Relaxed point defects in Bi2WO6 (Pca21)

Each is one defect in a periodic cell, named by the atoms that it adds and removes. Nearby atoms may have rearranged, and its site needn't be the most stable one. Unless it was free, the lattice is the bulk crystal's, which may come from another functional.

Bi in place of one W atom (Bi33O96W15, charge -3), loosely relaxed in r2SCAN:
144
Lattice="0 0 -10.9997 10.9602 0 -5.4998 0 -16.569 0" pbc="T T T"
Bi 10.936 -4.148 -16.471
O 10.447 -2.051 -15.966
O 9.518 -16.454 -14.957
O 9.626 -8.303 -15.037
O 9.773 -12.766 -14.931
O 9.728 -4.556 -14.446
Bi 10.818 -1.306 -13.894
Bi 8.295 -9.53 -13.829
Bi 8.105 -15.254 -13.75
W 5.502 -12.431 -13.655
W 8.212 -4.135 -13.596
O 5.059 -10.654 -13.305
O 10.535 -10.662 -13.268
O 5.869 -14.197 -13.181
O 7.714 -5.906 -13.205
O 8.607 -2.338 -13.216
O 4.222 -16.554 -12.263
O 4.043 -8.302 -12.323
O 6.767 -8.285 -12.294
O 9.47 -8.309 -12.274
O 6.956 -16.541 -12.206
O 9.658 -16.545 -12.23
O 9.427 -12.759 -12.168
O 3.931 -12.743 -12.189
O 6.641 -3.768 -12.164
O 6.764 -12.07 -11.929
O 3.989 -4.385 -11.797
O 9.393 -4.437 -11.766
Bi 2.899 -1.394 -11.198
Bi 10.814 -9.557 -11.107
Bi 5.333 -9.549 -11.082
Bi 8.071 -7.008 -11.072
Bi 0.157 -15.318 -11.015
Bi 5.592 -15.327 -11.002
Bi 2.536 -7.033 -11.028
Bi 8.363 -1.255 -11.028
W 2.714 -12.431 -10.905
W 8.196 -12.432 -10.897
W 10.923 -4.142 -10.867
W 5.488 -4.124 -10.83
O 2.348 -14.216 -10.485
O 7.799 -14.198 -10.474
O 3.168 -10.667 -10.515
O 8.655 -10.658 -10.501
O 0.447 -6.326 -10.532
O 5.884 -5.942 -10.543
O 10.601 -2.359 -10.405
O 5.085 -2.335 -10.401
O 6.893 -8.33 -9.578
O 9.528 -16.546 -9.491
O 1.456 -8.429 -9.516
O 4.176 -8.345 -9.532
O 9.644 -8.284 -9.542
O 1.323 -0.019 -9.496
O 4.068 -0.02 -9.476
O 6.81 -0.023 -9.494
O 4.287 -12.762 -9.44
O 9.771 -12.788 -9.432
O 7.036 -3.842 -9.414
O 1.736 -3.694 -9.423
O 1.478 -12.11 -9.16
O 6.957 -12.087 -9.17
O 4.324 -4.475 -9.018
O 9.769 -4.451 -8.999
Bi 0.126 -7.003 -8.444
Bi 5.609 -7.003 -8.363
Bi 2.656 -15.356 -8.283
Bi 8.102 -15.308 -8.258
Bi 2.874 -9.601 -8.294
Bi 8.329 -9.561 -8.343
Bi 5.38 -1.29 -8.265
Bi 10.837 -1.265 -8.254
W 5.501 -12.431 -8.158
W 0.022 -12.437 -8.144
W 8.249 -4.178 -8.05
W 2.817 -4.149 -8.084
O 7.699 -6.041 -7.941
O 5.076 -10.661 -7.76
O 10.519 -10.662 -7.792
O 2.319 -5.939 -7.821
O 0.399 -14.212 -7.703
O 5.886 -14.205 -7.736
O 8.585 -2.364 -7.661
O 3.213 -2.386 -7.571
O 6.906 -16.536 -6.77
O 1.314 -8.341 -6.786
O 4.029 -8.285 -6.777
O 6.755 -8.314 -6.831
O 9.528 -8.275 -6.828
O 1.482 -16.566 -6.717
O 4.186 -16.561 -6.73
O 9.63 -16.507 -6.747
O 3.943 -12.771 -6.684
O 9.438 -12.767 -6.677
O 1.089 -3.856 -6.733
O 6.451 -3.873 -6.736
O 1.279 -12.099 -6.416
O 6.767 -12.103 -6.43
O 8.925 -4.625 -6.325
O 3.859 -4.537 -6.236
Bi 8.06 -6.923 -5.694
Bi 5.36 -9.521 -5.559
Bi 10.802 -9.546 -5.573
Bi 2.584 -7.035 -5.597
Bi 0.137 -15.317 -5.548
Bi 5.618 -15.29 -5.526
Bi 2.886 -1.273 -5.5
Bi 8.385 -1.271 -5.499
W 2.729 -12.433 -5.4
W 8.209 -12.431 -5.407
W 5.379 -4.164 -5.329
O 2.348 -14.212 -4.951
O 7.831 -14.197 -4.967
O 3.183 -10.666 -5.032
O 8.643 -10.651 -5.027
O 0.387 -5.922 -4.978
O 5.928 -5.941 -5.013
O 5.095 -2.346 -4.944
O 4.134 -8.255 -4.06
O 1.692 -3.824 -4.066
O 4.095 -16.528 -4.005
O 6.806 -16.485 -3.995
O 1.421 -8.294 -4.028
O 6.871 -8.293 -4.029
O 7.09 -3.821 -3.963
O 1.318 -0.011 -3.969
O 4.295 -12.779 -3.941
O 1.479 -12.093 -3.666
O 6.962 -12.111 -3.666
O 4.314 -4.475 -3.538
Bi 2.649 -15.302 -2.789
Bi 2.859 -9.545 -2.812
Bi 0.102 -7.045 -2.821
Bi 5.584 -6.991 -2.825
Bi 5.416 -1.297 -2.808
W 0.024 -12.436 -2.655
W 2.719 -4.064 -2.614
O 3.418 -2.245 -2.354
O 0.435 -14.206 -2.21
O 2.226 -5.808 -2.172
O 1.457 -3.276 -1.434
O 1.337 -8.352 -1.321
O 1.452 -0.024 -1.265
O 1.264 -12.079 -0.916

Bi in place of one W atom (Bi33O96W15, charge -1), loosely relaxed in r2SCAN:
144
Lattice="0 0 -10.9997 10.9602 0 -5.4998 0 -16.569 0" pbc="T T T"
Bi 10.947 -4.133 -16.355
O 10.486 -2.174 -16
O 9.514 -16.541 -14.978
O 9.653 -8.28 -15.049
O 9.784 -12.765 -14.94
O 9.722 -4.537 -14.52
Bi 8.09 -15.28 -13.777
Bi 8.329 -9.544 -13.847
Bi 10.831 -1.269 -13.797
W 5.502 -12.433 -13.649
W 8.213 -4.135 -13.596
O 5.049 -10.658 -13.288
O 10.537 -10.655 -13.277
O 5.885 -14.21 -13.193
O 7.737 -5.905 -13.225
O 8.624 -2.352 -13.193
O 4.046 -8.296 -12.317
O 6.783 -8.298 -12.292
O 9.516 -8.271 -12.305
O 4.187 -16.555 -12.248
O 6.936 -16.559 -12.225
O 9.662 -16.562 -12.237
O 3.922 -12.761 -12.187
O 9.406 -12.755 -12.182
O 6.673 -3.777 -12.153
O 6.74 -12.085 -11.902
O 9.443 -4.47 -11.838
O 4.013 -4.435 -11.843
Bi 5.348 -9.563 -11.091
Bi 10.819 -9.552 -11.096
Bi 2.611 -7.015 -11.08
Bi 8.077 -7.012 -11.075
Bi 2.859 -1.33 -11.103
Bi 0.121 -15.309 -11.03
Bi 5.595 -15.309 -11.026
Bi 8.35 -1.264 -11.02
W 2.712 -12.436 -10.898
W 8.194 -12.428 -10.896
W 10.936 -4.141 -10.884
W 5.478 -4.129 -10.847
O 0.457 -6.104 -10.6
O 2.335 -14.219 -10.466
O 7.811 -14.205 -10.463
O 3.166 -10.663 -10.519
O 8.648 -10.65 -10.516
O 5.909 -5.926 -10.517
O 10.567 -2.362 -10.437
O 5.074 -2.347 -10.419
O 1.441 -8.312 -9.551
O 4.176 -8.312 -9.556
O 6.904 -8.314 -9.561
O 9.648 -8.281 -9.55
O 9.521 -16.56 -9.487
O 1.301 -0.017 -9.493
O 4.04 -0.009 -9.485
O 6.789 -0.01 -9.493
O 4.302 -12.771 -9.444
O 9.782 -12.767 -9.44
O 7.052 -3.811 -9.399
O 1.66 -3.728 -9.414
O 1.491 -12.11 -9.14
O 6.966 -12.093 -9.145
O 4.287 -4.474 -9.07
O 9.732 -4.478 -9.108
Bi 0.122 -7.021 -8.356
Bi 2.623 -15.319 -8.293
Bi 8.1 -15.299 -8.278
Bi 2.871 -9.574 -8.338
Bi 8.339 -9.561 -8.342
Bi 5.613 -7.012 -8.343
Bi 5.356 -1.272 -8.274
Bi 10.842 -1.278 -8.255
W 5.498 -12.43 -8.151
W 0.021 -12.433 -8.146
W 8.273 -4.178 -8.092
W 2.809 -4.146 -8.089
O 7.71 -5.981 -7.857
O 5.044 -10.655 -7.779
O 10.534 -10.653 -7.782
O 2.319 -5.922 -7.784
O 0.397 -14.213 -7.699
O 5.883 -14.206 -7.711
O 3.192 -2.374 -7.623
O 8.658 -2.402 -7.64
O 6.907 -16.554 -6.757
O 1.296 -8.298 -6.801
O 4.025 -8.292 -6.794
O 6.772 -8.308 -6.817
O 9.532 -8.273 -6.818
O 4.171 -16.554 -6.731
O 9.632 -16.545 -6.743
O 3.926 -12.764 -6.686
O 9.408 -12.756 -6.686
O 1.145 -3.823 -6.71
O 6.587 -3.834 -6.678
O 1.44 -0.013 -6.74
O 1.26 -12.096 -6.396
O 6.742 -12.088 -6.402
O 9.24 -4.713 -6.392
O 3.938 -4.509 -6.312
Bi 5.356 -9.544 -5.584
Bi 10.827 -9.548 -5.589
Bi 2.601 -7.025 -5.584
Bi 8.095 -6.958 -5.647
Bi 0.129 -15.305 -5.533
Bi 5.601 -15.286 -5.536
Bi 2.869 -1.266 -5.508
Bi 8.334 -1.269 -5.519
W 2.717 -12.434 -5.397
W 8.198 -12.425 -5.399
W 5.43 -4.15 -5.347
O 2.34 -14.217 -4.958
O 7.822 -14.203 -4.963
O 3.172 -10.662 -5.018
O 8.651 -10.648 -5.02
O 0.429 -5.918 -5.007
O 5.922 -5.922 -4.995
O 5.076 -2.352 -4.937
O 4.156 -8.275 -4.059
O 4.059 -16.54 -3.994
O 6.781 -16.534 -3.993
O 1.428 -8.296 -4.046
O 6.894 -8.3 -4.037
O 1.624 -3.801 -4.001
O 1.309 -0.004 -3.984
O 4.306 -12.778 -3.943
O 7.061 -3.798 -3.93
O 1.491 -12.108 -3.64
O 6.97 -12.103 -3.644
O 4.257 -4.475 -3.573
Bi 2.621 -15.294 -2.786
Bi 2.861 -9.561 -2.836
Bi 0.119 -7.023 -2.824
Bi 5.599 -7.013 -2.834
Bi 5.357 -1.278 -2.788
W 0.021 -12.433 -2.647
W 2.729 -4.095 -2.619
O 3.263 -2.293 -2.282
O 0.403 -14.213 -2.2
O 2.26 -5.855 -2.218
O 1.325 -8.31 -1.31
O 1.329 -3.468 -1.289
O 1.433 -0.011 -1.252
O 1.255 -12.094 -0.897

Bi in place of one W atom (Bi33O96W15, charge -2, atomic moments summing to 0.9 μB), loosely relaxed in r2SCAN:
144
Lattice="0 0 -10.9997 10.9602 0 -5.4998 0 -16.569 0" pbc="T T T"
Bi 10.947 -4.136 -16.403
O 10.469 -2.087 -15.981
O 9.512 -16.495 -14.967
O 9.642 -8.288 -15.048
O 9.783 -12.761 -14.945
O 9.71 -4.566 -14.465
Bi 8.096 -15.265 -13.762
Bi 8.315 -9.535 -13.842
Bi 10.823 -1.287 -13.844
W 5.501 -12.434 -13.654
W 8.207 -4.138 -13.583
O 5.049 -10.66 -13.298
O 10.54 -10.656 -13.28
O 5.876 -14.206 -13.19
O 7.707 -5.906 -13.2
O 8.62 -2.345 -13.197
O 4.201 -16.552 -12.252
O 4.043 -8.306 -12.321
O 6.773 -8.298 -12.291
O 9.497 -8.28 -12.296
O 6.943 -16.55 -12.217
O 9.66 -16.555 -12.234
O 3.918 -12.756 -12.195
O 9.406 -12.752 -12.186
O 6.663 -3.764 -12.14
O 6.742 -12.083 -11.91
O 9.425 -4.461 -11.805
O 4.004 -4.413 -11.824
Bi 5.343 -9.565 -11.088
Bi 10.816 -9.549 -11.105
Bi 2.58 -7.025 -11.064
Bi 8.066 -7.01 -11.074
Bi 2.87 -1.355 -11.14
Bi 0.134 -15.316 -11.024
Bi 5.594 -15.315 -11.014
Bi 8.356 -1.262 -11.027
W 2.71 -12.438 -10.903
W 8.193 -12.428 -10.901
W 10.934 -4.142 -10.874
W 5.479 -4.125 -10.83
O 0.46 -6.221 -10.575
O 2.342 -14.222 -10.473
O 7.811 -14.201 -10.47
O 3.162 -10.669 -10.52
O 8.646 -10.65 -10.517
O 5.893 -5.935 -10.528
O 10.576 -2.362 -10.422
O 5.068 -2.34 -10.405
O 4.172 -8.333 -9.552
O 6.894 -8.325 -9.57
O 9.524 -16.558 -9.486
O 1.447 -8.364 -9.541
O 9.646 -8.281 -9.55
O 1.312 -0.017 -9.494
O 4.049 -0.014 -9.48
O 6.797 -0.013 -9.493
O 4.3 -12.768 -9.45
O 9.78 -12.768 -9.445
O 7.04 -3.821 -9.397
O 1.717 -3.681 -9.396
O 6.966 -12.092 -9.153
O 1.489 -12.115 -9.146
O 9.743 -4.477 -9.077
O 4.313 -4.476 -9.04
Bi 0.126 -7.009 -8.402
Bi 5.607 -7.01 -8.355
Bi 2.636 -15.333 -8.287
Bi 8.102 -15.303 -8.272
Bi 2.869 -9.588 -8.321
Bi 8.332 -9.56 -8.347
Bi 5.365 -1.276 -8.266
W 5.499 -12.43 -8.157
Bi 10.844 -1.273 -8.249
W 0.021 -12.435 -8.148
W 8.265 -4.189 -8.074
W 2.825 -4.142 -8.074
O 7.684 -6.015 -7.91
O 5.055 -10.658 -7.776
O 10.533 -10.656 -7.789
O 2.321 -5.925 -7.8
O 0.392 -14.214 -7.703
O 5.884 -14.205 -7.722
O 3.226 -2.375 -7.58
O 8.644 -2.402 -7.636
O 6.91 -16.544 -6.76
O 1.3 -8.31 -6.799
O 4.023 -8.296 -6.789
O 6.761 -8.314 -6.826
O 9.528 -8.274 -6.828
O 4.18 -16.552 -6.727
O 9.629 -16.527 -6.747
O 3.927 -12.765 -6.692
O 9.412 -12.755 -6.69
O 6.545 -3.851 -6.692
O 1.13 -3.83 -6.714
O 1.459 -0.008 -6.73
O 1.261 -12.101 -6.402
O 6.745 -12.094 -6.411
O 9.112 -4.716 -6.383
O 3.916 -4.525 -6.27
Bi 8.085 -6.937 -5.675
Bi 5.356 -9.537 -5.575
Bi 10.816 -9.542 -5.587
Bi 2.596 -7.027 -5.595
Bi 0.132 -15.313 -5.538
Bi 5.608 -15.284 -5.531
Bi 2.882 -1.269 -5.501
Bi 8.361 -1.267 -5.505
W 2.72 -12.435 -5.401
W 8.2 -12.425 -5.405
W 5.42 -4.155 -5.329
O 2.346 -14.217 -4.959
O 7.829 -14.198 -4.965
O 3.171 -10.665 -5.027
O 8.644 -10.647 -5.026
O 0.421 -5.92 -4.998
O 5.928 -5.932 -4.994
O 5.088 -2.346 -4.939
O 4.146 -8.271 -4.061
O 4.076 -16.53 -3.996
O 6.791 -16.511 -3.992
O 1.424 -8.294 -4.042
O 6.881 -8.302 -4.033
O 1.653 -3.807 -4.029
O 1.312 -0.005 -3.977
O 4.305 -12.778 -3.949
O 7.068 -3.803 -3.935
O 6.969 -12.107 -3.65
O 1.49 -12.109 -3.649
O 4.287 -4.471 -3.553
Bi 2.633 -15.298 -2.789
Bi 2.859 -9.558 -2.83
Bi 0.113 -7.031 -2.821
Bi 5.592 -7.007 -2.831
Bi 5.379 -1.283 -2.797
W 0.021 -12.434 -2.654
W 2.728 -4.078 -2.617
O 3.333 -2.267 -2.32
O 0.406 -14.211 -2.207
O 2.247 -5.831 -2.198
O 1.398 -3.374 -1.354
O 1.331 -8.33 -1.319
O 1.44 -0.011 -1.259
O 1.252 -12.095 -0.903

W in place of one O atom (Bi32O95W17, charge +2), loosely relaxed in r2SCAN:
144
Lattice="0 0 -10.9997 10.9602 0 -5.4998 0 -16.569 0" pbc="T T T"
W 10.934 -4.217 -16.369
O 10.618 -2.33 -15.932
O 9.598 -8.261 -15.011
O 9.683 -12.818 -14.851
O 9.692 -16.203 -14.845
O 9.652 -4.336 -14.636
Bi 7.796 -15.031 -13.858
Bi 8.251 -9.521 -13.801
Bi 10.838 -2.466 -13.734
W 5.48 -12.315 -13.617
W 10.933 -12.317 -13.557
O 10.77 -10.564 -13.573
W 8.097 -4.16 -13.484
O 5.686 -14.243 -13.366
O 5.223 -10.504 -13.311
O 7.842 -5.968 -13.314
O 8.662 -2.293 -13.205
O 6.952 -16.556 -12.293
O 4.019 -8.286 -12.265
O 6.776 -8.3 -12.267
O 9.516 -8.315 -12.266
O 4.261 -0.075 -12.267
O 9.719 -16.36 -12.166
O 9.538 -12.669 -12.193
O 4.007 -12.534 -12.194
O 6.688 -3.833 -12.164
O 6.85 -12.206 -12.084
O 4.057 -4.493 -11.983
O 9.507 -4.406 -11.922
Bi 5.646 -15.307 -11.072
Bi 5.358 -9.554 -11.052
Bi 2.926 -1.352 -11.108
Bi 8.402 -1.19 -11.058
Bi 2.607 -7.017 -11.037
Bi 8.088 -7.033 -11.03
W 2.761 -12.45 -10.859
Bi 10.845 -9.489 -10.932
W 8.213 -12.427 -10.843
W 5.44 -4.159 -10.785
O 2.631 -14.346 -10.666
W 10.913 -4.154 -10.725
O 7.91 -14.255 -10.514
O 8.566 -10.624 -10.514
O 0.327 -5.992 -10.531
O 5.915 -5.951 -10.503
O 5.048 -2.328 -10.493
O 10.613 -2.291 -10.472
O 3.009 -10.66 -10.425
O 4.164 -16.503 -9.548
O 1.389 -8.284 -9.502
O 4.148 -8.276 -9.534
O 6.898 -8.31 -9.524
O 9.632 -8.269 -9.504
O 6.845 -0.047 -9.538
O 9.598 -16.492 -9.443
O 4.209 -12.781 -9.393
O 9.704 -12.696 -9.402
O 6.938 -3.774 -9.382
O 1.362 -16.248 -9.291
O 1.37 -12.511 -9.26
O 6.853 -12.186 -9.317
O 1.455 -3.886 -9.345
O 4.125 -4.473 -9.249
O 9.596 -4.367 -9.191
Bi 3.145 -14.947 -8.469
Bi 8.046 -15.252 -8.31
Bi 8.308 -9.564 -8.287
Bi 2.839 -9.54 -8.288
Bi 0.077 -7.021 -8.264
Bi 5.582 -7.003 -8.318
Bi 5.396 -1.303 -8.328
Bi 10.886 -1.299 -8.301
W 5.512 -12.407 -8.071
W 0.029 -16.076 -8.016
W 2.794 -4.206 -8.006
W 8.158 -4.109 -8.049
O 5.734 -14.331 -7.829
O 5.071 -10.624 -7.816
O 10.562 -10.577 -7.785
O 7.797 -5.923 -7.769
O 2.328 -6.006 -7.739
O 3.081 -2.364 -7.709
O 8.59 -2.283 -7.644
O 4.163 -16.53 -6.82
O 6.759 -8.307 -6.771
O 9.503 -8.268 -6.761
O 4.029 -8.231 -6.78
O 6.91 -0.04 -6.787
O 9.7 -16.488 -6.729
O 1.36 -16.037 -6.684
O 4.003 -12.762 -6.654
O 9.533 -12.783 -6.652
O 1.258 -8.274 -6.727
O 1.261 -12.534 -6.588
O 6.872 -12.201 -6.59
O 1.213 -3.906 -6.608
O 6.69 -3.817 -6.639
O 4.081 -4.501 -6.5
O 9.491 -4.441 -6.436
Bi 5.611 -15.274 -5.608
Bi 5.296 -9.538 -5.575
Bi 2.583 -6.971 -5.577
Bi 8.071 -7.002 -5.573
Bi 2.939 -1.235 -5.58
Bi 8.404 -1.234 -5.616
Bi 10.802 -9.521 -5.499
W 8.252 -12.452 -5.347
W 2.752 -12.417 -5.335
O 2.925 -10.586 -5.274
W 5.471 -4.151 -5.301
O 7.791 -14.278 -5.047
O 8.617 -10.659 -5.036
O 5.861 -5.952 -4.989
O 4.953 -2.319 -5.031
Bi 0.236 -14.985 -4.867
O 0.349 -5.965 -4.936
O 2.42 -14.219 -4.777
O 6.794 -16.554 -4.032
O 1.371 -8.316 -3.993
O 4.12 -8.28 -4.026
O 6.862 -8.317 -4.024
O 4.084 -0.013 -4.012
O 1.379 -16.551 -3.905
O 4.191 -12.478 -3.945
O 1.484 -3.837 -3.857
O 6.931 -3.788 -3.873
O 6.874 -12.182 -3.817
O 1.344 -12.059 -3.815
O 4.131 -4.447 -3.739
Bi 5.429 -1.319 -2.852
Bi 2.817 -9.524 -2.769
Bi 0.114 -6.984 -2.763
Bi 5.547 -7.023 -2.825
Bi 2.846 -15.307 -2.691
W 0.001 -12.34 -2.594
W 2.761 -4.178 -2.566
O 0.397 -14.306 -2.474
O 2.318 -5.976 -2.268
O 3.115 -2.353 -2.149
O 1.321 -8.324 -1.268
O 1.5 -0.014 -1.233
O 1.195 -3.88 -1.15
O 1.324 -12.262 -1.032
Bi 0.22 -15.097 -0.338

W in place of one O atom (Bi32O95W17, charge +4), loosely relaxed in r2SCAN:
144
Lattice="0 0 -10.9997 10.9602 0 -5.4998 0 -16.569 0" pbc="T T T"
W 10.918 -4.224 -16.394
O 10.599 -2.373 -15.869
O 9.591 -8.277 -15.021
O 9.665 -16.22 -14.861
O 9.68 -12.824 -14.864
O 9.715 -4.418 -14.525
Bi 7.772 -14.985 -13.863
Bi 8.238 -9.547 -13.814
Bi 10.867 -2.338 -13.709
W 5.471 -12.312 -13.629
W 10.929 -12.307 -13.573
O 10.77 -10.556 -13.603
W 8.14 -4.169 -13.583
W 10.958 -16.036 -13.536
O 5.665 -14.252 -13.37
O 5.235 -10.502 -13.327
O 7.765 -5.929 -13.322
O 8.734 -2.334 -13.192
O 6.944 -16.536 -12.297
O 4.017 -8.309 -12.275
O 6.773 -8.312 -12.271
O 9.52 -8.334 -12.282
O 4.257 -0.064 -12.259
O 9.716 -16.333 -12.169
O 9.537 -12.664 -12.208
O 4.001 -12.526 -12.211
O 6.843 -12.22 -12.093
O 6.722 -3.765 -12.149
O 4.061 -4.528 -11.886
O 9.454 -4.491 -11.827
Bi 5.639 -15.272 -11.075
Bi 5.359 -9.582 -11.063
Bi 2.912 -1.302 -11.085
Bi 2.61 -7.071 -11.02
Bi 8.094 -7.073 -11.022
Bi 8.385 -1.138 -11.027
W 2.756 -12.45 -10.872
W 8.21 -12.428 -10.857
Bi 10.842 -9.516 -10.934
W 5.478 -4.145 -10.864
W 10.896 -4.179 -10.793
O 2.631 -14.348 -10.688
O 7.907 -14.261 -10.525
O 8.554 -10.625 -10.526
O 0.341 -5.972 -10.535
O 5.981 -5.891 -10.478
O 5.027 -2.367 -10.453
O 10.583 -2.35 -10.462
O 3.005 -10.663 -10.434
O 4.159 -16.5 -9.542
O 1.383 -8.31 -9.509
O 4.143 -8.29 -9.549
O 6.893 -8.32 -9.53
O 9.625 -8.285 -9.514
O 6.845 -0.037 -9.541
O 9.59 -16.483 -9.448
O 4.21 -12.778 -9.41
O 9.703 -12.697 -9.416
O 1.531 -3.9 -9.377
O 7.034 -3.711 -9.387
O 1.34 -16.22 -9.307
O 1.369 -12.523 -9.272
O 6.854 -12.196 -9.327
O 4.241 -4.511 -9.142
O 9.699 -4.396 -9.052
Bi 3.13 -14.938 -8.467
Bi 8.037 -15.213 -8.321
Bi 2.842 -9.571 -8.299
Bi 8.299 -9.589 -8.293
Bi 0.069 -7.073 -8.254
Bi 5.577 -7.033 -8.309
Bi 5.4 -1.27 -8.308
Bi 10.886 -1.25 -8.273
W 5.508 -12.407 -8.087
W 2.806 -4.228 -8.103
W 8.205 -4.096 -8.083
O 5.736 -14.334 -7.836
O 5.077 -10.623 -7.828
O 10.56 -10.57 -7.806
O 2.34 -5.995 -7.753
O 7.756 -5.87 -7.757
O 3.093 -2.43 -7.67
O 8.605 -2.305 -7.591
O 4.15 -16.523 -6.816
O 6.758 -8.319 -6.778
O 9.501 -8.284 -6.772
O 4.032 -8.249 -6.792
O 6.902 -0.018 -6.788
O 9.702 -16.465 -6.735
O 1.345 -15.962 -6.725
O 3.999 -12.762 -6.673
O 9.531 -12.777 -6.666
O 1.259 -8.297 -6.731
O 1.255 -12.531 -6.604
O 6.866 -12.205 -6.598
O 1.162 -3.942 -6.624
O 6.636 -3.775 -6.623
O 3.998 -4.554 -6.397
O 9.414 -4.458 -6.323
Bi 5.604 -15.232 -5.624
Bi 5.295 -9.567 -5.587
Bi 2.59 -7.022 -5.566
Bi 8.068 -7.036 -5.564
Bi 8.385 -1.159 -5.588
Bi 10.795 -9.549 -5.506
Bi 2.933 -1.205 -5.546
W 8.249 -12.454 -5.362
W 2.747 -12.412 -5.354
W 5.417 -4.155 -5.365
O 2.926 -10.584 -5.29
O 7.786 -14.285 -5.068
O 8.604 -10.662 -5.042
O 5.898 -5.905 -4.972
O 4.904 -2.356 -4.992
Bi 0.233 -14.955 -4.878
O 0.377 -5.943 -4.891
O 2.423 -14.214 -4.786
O 6.779 -16.531 -4.032
O 4.189 -12.472 -3.961
O 1.365 -8.339 -3.996
O 4.108 -8.298 -4.044
O 6.855 -8.327 -4.03
O 4.075 -0.015 -4.001
O 1.373 -16.539 -3.927
O 1.579 -3.791 -3.906
O 7.004 -3.74 -3.894
O 6.873 -12.204 -3.823
O 1.342 -12.053 -3.832
O 4.238 -4.467 -3.605
Bi 2.812 -9.554 -2.781
Bi 5.53 -7.058 -2.818
Bi 5.438 -1.277 -2.821
Bi 2.838 -15.274 -2.704
Bi 0.104 -7.026 -2.749
W 0 -12.331 -2.61
W 2.762 -4.165 -2.617
O 0.403 -14.302 -2.491
O 2.308 -5.929 -2.263
O 3.134 -2.389 -2.089
O 1.325 -8.347 -1.273
O 1.144 -3.858 -1.169
O 1.489 -0.001 -1.248
O 1.318 -12.259 -1.046
Bi 0.225 -15.051 -0.355

W in place of one O atom (Bi32O95W17, charge +6), loosely relaxed in r2SCAN:
144
Lattice="0 0 -10.9997 10.9602 0 -5.4998 0 -16.569 0" pbc="T T T"
O 10.638 -2.423 -15.775
O 9.552 -16.37 -14.974
O 9.623 -8.28 -14.987
O 9.796 -12.991 -14.852
O 9.526 -4.517 -14.735
Bi 7.687 -15.01 -13.879
Bi 8.297 -9.549 -13.761
Bi 5.57 -7.048 -13.754
W 10.754 -16.002 -13.724
W 5.469 -12.342 -13.689
O 10.621 -10.678 -13.602
W 8.176 -4.18 -13.583
Bi 10.953 -2.257 -13.603
O 5.199 -10.56 -13.381
O 5.676 -14.273 -13.331
O 7.748 -5.916 -13.203
O 8.782 -2.357 -13.218
O 6.98 -16.552 -12.296
O 9.553 -8.3 -12.269
O 4.251 -0.055 -12.294
O 9.505 -12.691 -12.161
O 3.974 -12.571 -12.214
O 4.066 -8.277 -12.245
O 6.801 -8.302 -12.236
O 9.839 -16.326 -12.117
O 6.765 -12.219 -11.983
O 4.221 -4.529 -12.043
O 9.655 -4.526 -12.008
O 6.887 -3.706 -11.984
Bi 2.9 -1.347 -11.183
Bi 5.607 -15.339 -11.078
Bi 8.382 -1.197 -11.066
Bi 5.389 -9.517 -10.996
Bi 2.615 -7.054 -11.016
Bi 8.112 -7.028 -11.006
W 2.744 -12.426 -10.92
W 8.199 -12.414 -10.92
Bi 10.84 -9.512 -10.932
W 0.014 -4.224 -10.881
W 5.518 -4.149 -10.87
O 2.594 -14.306 -10.609
O 0.336 -6.004 -10.564
O 3.013 -10.669 -10.468
O 8.536 -10.634 -10.537
O 6.012 -5.889 -10.483
O 4.969 -2.36 -10.498
O 10.603 -2.364 -10.544
O 7.944 -14.217 -10.448
O 4.126 -16.502 -9.581
O 6.809 -0.087 -9.561
O 9.535 -16.498 -9.474
O 1.405 -8.319 -9.481
O 4.161 -8.291 -9.507
O 6.88 -8.302 -9.512
O 9.63 -8.3 -9.474
O 4.266 -12.741 -9.428
O 9.791 -12.632 -9.435
O 4.173 -4.54 -9.269
O 1.461 -4.029 -9.26
O 1.37 -16.312 -9.16
O 6.941 -12.165 -9.2
O 9.553 -4.397 -9.247
O 6.867 -3.69 -9.243
O 1.513 -12.421 -9.129
Bi 3.047 -14.974 -8.51
Bi 5.307 -1.349 -8.388
Bi 10.873 -1.315 -8.424
Bi 7.968 -15.298 -8.292
Bi 5.576 -7.016 -8.266
W 5.512 -12.398 -8.155
Bi 2.851 -9.545 -8.248
Bi 8.277 -9.542 -8.25
Bi 0.1 -7.067 -8.237
W 0.016 -12.421 -8.118
W 2.833 -4.298 -8.104
W 8.202 -4.102 -8.104
O 5.754 -14.267 -7.766
O 5.095 -10.641 -7.799
O 10.514 -10.602 -7.718
O 2.447 -6.068 -7.721
O 7.778 -5.856 -7.731
O 3.109 -2.465 -7.705
O 8.661 -2.274 -7.701
O 0.536 -14.422 -7.457
O 9.652 -16.511 -6.782
O 4.058 -8.259 -6.75
O 6.791 -8.28 -6.76
O 6.814 -0.095 -6.794
O 3.982 -0.003 -6.815
O 3.923 -12.73 -6.681
O 1.294 -8.322 -6.718
O 9.514 -8.303 -6.725
O 9.517 -12.859 -6.64
O 6.837 -12.118 -6.496
O 4.242 -4.546 -6.549
O 9.612 -4.394 -6.516
O 1.417 -4.021 -6.451
O 1.228 -12.094 -6.429
O 6.873 -3.726 -6.446
Bi 8.34 -1.281 -5.688
Bi 5.504 -15.346 -5.621
Bi 5.346 -9.53 -5.517
Bi 2.613 -7.039 -5.518
Bi 8.123 -7.032 -5.513
Bi 2.992 -1.434 -5.541
W 8.224 -12.484 -5.418
W 2.708 -12.356 -5.413
Bi 10.842 -9.538 -5.448
W 0.014 -4.223 -5.317
W 5.517 -4.182 -5.348
O 7.719 -14.265 -5.064
O 3.109 -10.579 -5.093
O 8.68 -10.763 -4.951
O 5.952 -5.915 -4.952
O 4.941 -2.358 -5.016
Bi -0.001 -14.92 -4.914
O 2.276 -14.122 -4.887
O 0.359 -5.985 -4.865
O 1.298 -16.502 -4.143
O 6.73 -16.549 -4.043
O 4.256 -12.624 -3.969
O 1.376 -8.357 -3.979
O 4.149 -8.266 -4.014
O 6.903 -8.31 -3.999
O 4.032 -0.105 -4.031
O 4.088 -4.493 -3.777
O 6.983 -12.244 -3.668
O 1.411 -3.809 -3.737
O 6.853 -3.733 -3.724
O 1.468 -11.964 -3.639
Bi 2.768 -15.327 -2.859
Bi 2.858 -9.545 -2.772
Bi 5.43 -1.324 -2.821
Bi 0.103 -7.054 -2.714
W 0.023 -12.297 -2.633
W 2.756 -4.195 -2.606
O 0.359 -14.285 -2.529
O 2.329 -5.951 -2.224
O 3.196 -2.388 -2.17
O 1.482 -0.002 -1.37
O 1.336 -8.349 -1.239
O 1.369 -3.83 -0.991
O 1.233 -12.287 -0.923
Bi 0.159 -15.106 -0.49
